Relaxed structures from a DFT study of the gas-phase reaction Si(OCH3)3(CH2CH2CH3) + cyclo[OSiH2OSiH2OSiH2] → Si(OCH3)2(CH2CH2CH3)(OSiH2OSiH2OSiH2OCH3); second reactant: a molecular model of a siloxane ring of three Si, surface modeled: silica

They can include metastable forms and fragments. Learned potentials proposed many of the starting structures.

A free molecule (6 C, 22 H, 6 O and 4 Si atoms, singlet), relaxed in ωB97X-D3(BJ):
38
pbc="F F F"
C -4.069 1.08 1.341
H -3.793 2.123 1.116
H -4.069 0.967 2.438
H -5.1 0.919 0.987
C -3.091 0.102 0.69
H -3.406 -0.934 0.902
H -3.136 0.212 -0.407
C -1.642 0.302 1.159
H -1.302 1.328 0.942
H -1.578 0.17 2.254
Si -0.455 -0.863 0.367
O -0.885 -2.374 0.842
C -0.264 -3.532 0.312
H -0.631 -3.746 -0.706
H 0.835 -3.422 0.267
H -0.503 -4.388 0.96
O 1.127 -0.608 0.764
C 1.634 -0.883 2.059
H 1.441 -1.929 2.352
H 2.721 -0.711 2.047
H 1.183 -0.216 2.814
O -0.476 -0.757 -1.265
Si 0.562 -1.016 -2.494
H 0.788 -2.475 -2.646
H -0.039 -0.44 -3.716
O 2.001 -0.29 -2.263
Si 3.298 -0.04 -1.304
H 3.532 -1.196 -0.411
H 4.463 0.15 -2.198
O 3.133 1.336 -0.448
Si 2.021 2.322 0.228
H 1.836 2.014 1.66
H 2.532 3.705 0.043
O 0.544 2.2 -0.47
C 0.264 2.638 -1.789
H -0.792 2.415 -2.008
H 0.892 2.112 -2.528
H 0.427 3.724 -1.892

An intermediate (6 C, 22 H, 6 O and 4 Si atoms, singlet), relaxed in ωB97X-D3(BJ):
38
pbc="F F F"
C -3.841 0.309 -0.529
H -4.286 -0.596 -0.082
H -4.184 1.174 0.063
H -4.245 0.416 -1.548
C -2.315 0.223 -0.536
H -2.002 -0.626 -1.169
H -1.898 1.124 -1.018
C -1.707 0.073 0.868
H -2.013 0.928 1.495
H -2.111 -0.829 1.357
Si 0.154 0.027 0.797
O 0.361 -1.676 0.296
C -0.417 -2.807 0.621
H -1.342 -2.836 0.021
H -0.683 -2.802 1.689
H 0.17 -3.716 0.41
O 0.999 -0.036 2.206
C 1.385 -1.176 2.943
H 1.846 -1.941 2.299
H 0.523 -1.625 3.468
H 2.121 -0.863 3.699
O 0.389 1.781 0.63
C 0.477 2.733 1.671
H -0.342 2.577 2.39
H 0.385 3.741 1.236
H 1.438 2.644 2.2
O 0.978 0.174 -0.766
Si 1.096 -1.384 -1.564
H 2.247 -2.201 -1.125
H -0.15 -2.054 -1.996
O 1.599 -0.821 -3.046
Si 2.477 0.467 -3.525
H 3.863 0.058 -3.861
H 1.828 1.07 -4.716
O 2.522 1.525 -2.29
Si 1.545 1.837 -0.971
H 0.546 2.756 -1.558
H 2.59 2.353 -0.06
